Relaxed surfaces of Hf3B2 (P4/mbm)

Miller indices refer to the conventional cell with roughly a = 6.5 Å, c = 3.5 Å. A slab's termination, or an adsorbate's site, needn't be the most stable one. Unless it was free, the lattice is the bulk crystal's, which may come from another functional.

A (100) slab with Hf2 beyond the crystal's formula (6 B and 11 Hf atoms, net moment 1.8 μB), relaxed in r2SCAN:
17
Lattice="3.4947 0 0 0 6.4518 0 0 0 25.6111" pbc="T T F"
Hf 1.747 1.446 7.723
Hf 1.747 4.287 8.501
B 0 2.545 9.054
Hf 0 6.444 9.516
B 0 3.904 10.282
Hf 1.747 2.051 10.761
Hf 1.747 5.307 11.66
B 0 0.656 12.17
Hf 0 3.226 12.806
B 0 5.796 13.441
Hf 1.747 1.144 13.951
Hf 1.747 4.401 14.85
B 0 2.548 15.329
Hf 0 0.008 16.095
B 0 3.907 16.557
Hf 1.747 2.165 17.11
Hf 1.747 5.006 17.888

A (100) slab with Hf2 beyond the crystal's formula (12 B and 20 Hf atoms, net moment 6.2 μB), relaxed in r2SCAN:
32
Lattice="3.4947 0 0 0 12.9036 0 0 0 25.6111" pbc="T T F"
Hf 1.747 8.23 7.72
Hf 1.747 5.447 8.522
Hf 1.747 12.094 8.588
B 0 7.132 9.056
B 0 0.642 9.325
Hf 0 3.046 9.303
Hf 0 9.744 9.462
B 0 5.762 10.276
B 0 12.179 10.372
Hf 1.747 7.631 10.763
Hf 1.747 1.231 10.855
Hf 1.747 4.351 11.539
Hf 1.747 10.76 11.705
B 0 2.619 12.159
B 0 8.967 12.206
Hf 0 0 12.806
Hf 0 6.452 12.806
B 0 3.937 13.405
B 0 10.284 13.453
Hf 1.747 2.144 13.906
Hf 1.747 8.552 14.072
Hf 1.747 5.273 14.848
Hf 1.747 11.672 14.756
B 0 0.725 15.239
B 0 7.141 15.335
Hf 0 3.16 16.149
Hf 0 9.858 16.308
B 0 12.261 16.286
B 0 5.771 16.555
Hf 1.747 0.81 17.023
Hf 1.747 7.457 17.089
Hf 1.747 4.674 17.891

A (100) slab with Hf5 beyond the crystal's formula (14 B and 26 Hf atoms, net moment 4.6 μB), relaxed in r2SCAN:
40
Lattice="3.4947 0 0 0 12.9036 0 0 0 28.837" pbc="T T F"
Hf 1.747 7.971 7.725
Hf 1.747 10.719 8.558
Hf 1.747 3.928 8.833
B 0 9.015 9.07
Hf 0 0.162 9.337
Hf 0 6.299 9.358
B 0 10.381 10.303
B 0 3.998 10.447
Hf 1.747 8.491 10.743
Hf 1.747 1.937 10.909
Hf 1.747 11.78 11.57
Hf 1.747 5.376 11.703
B 0 0.638 12.185
B 0 7.159 12.176
Hf 0 3.229 12.834
Hf 0 9.684 12.814
B 0 12.213 13.436
B 0 5.87 13.48
Hf 1.747 1.124 13.943
Hf 1.747 7.644 13.959
Hf 1.747 4.412 14.875
Hf 1.747 10.795 14.909
B 0 2.631 15.34
B 0 9.003 15.424
Hf 0 6.475 16.024
Hf 0 12.894 15.996
B 0 3.928 16.649
B 0 10.327 16.671
Hf 1.747 2.141 17.119
Hf 1.747 8.565 17.289
Hf 1.747 11.627 17.949
Hf 1.747 5.264 18.078
B 0 0.767 18.378
B 0 7.157 18.54
Hf 0 3.071 19.459
Hf 0 9.842 19.522
B 0 5.782 19.759
Hf 1.747 0.716 20.003
Hf 1.747 7.482 20.282
Hf 1.747 4.73 21.1

A (100) slab (8 B and 12 Hf atoms, net moment 4.9 μB), relaxed in r2SCAN:
20
Lattice="3.4947 0 0 0 6.4518 0 0 0 26.9701" pbc="T T F"
Hf 1.747 5.659 7.665
B 0 0.65 8.371
Hf 0 3.102 8.354
B 0 5.692 9.419
Hf 1.747 1.202 9.923
Hf 1.747 4.29 10.647
B 0 2.567 11.265
Hf 0 6.397 11.921
B 0 3.869 12.514
Hf 1.747 2.052 13.004
Hf 1.747 5.277 13.966
B 0 0.643 14.456
Hf 0 3.171 15.049
B 0 5.793 15.705
Hf 1.747 1.064 16.323
Hf 1.747 4.428 17.047
B 0 2.467 17.551
B 0 3.876 18.599
Hf 0 6.328 18.616
Hf 1.747 2.433 19.305
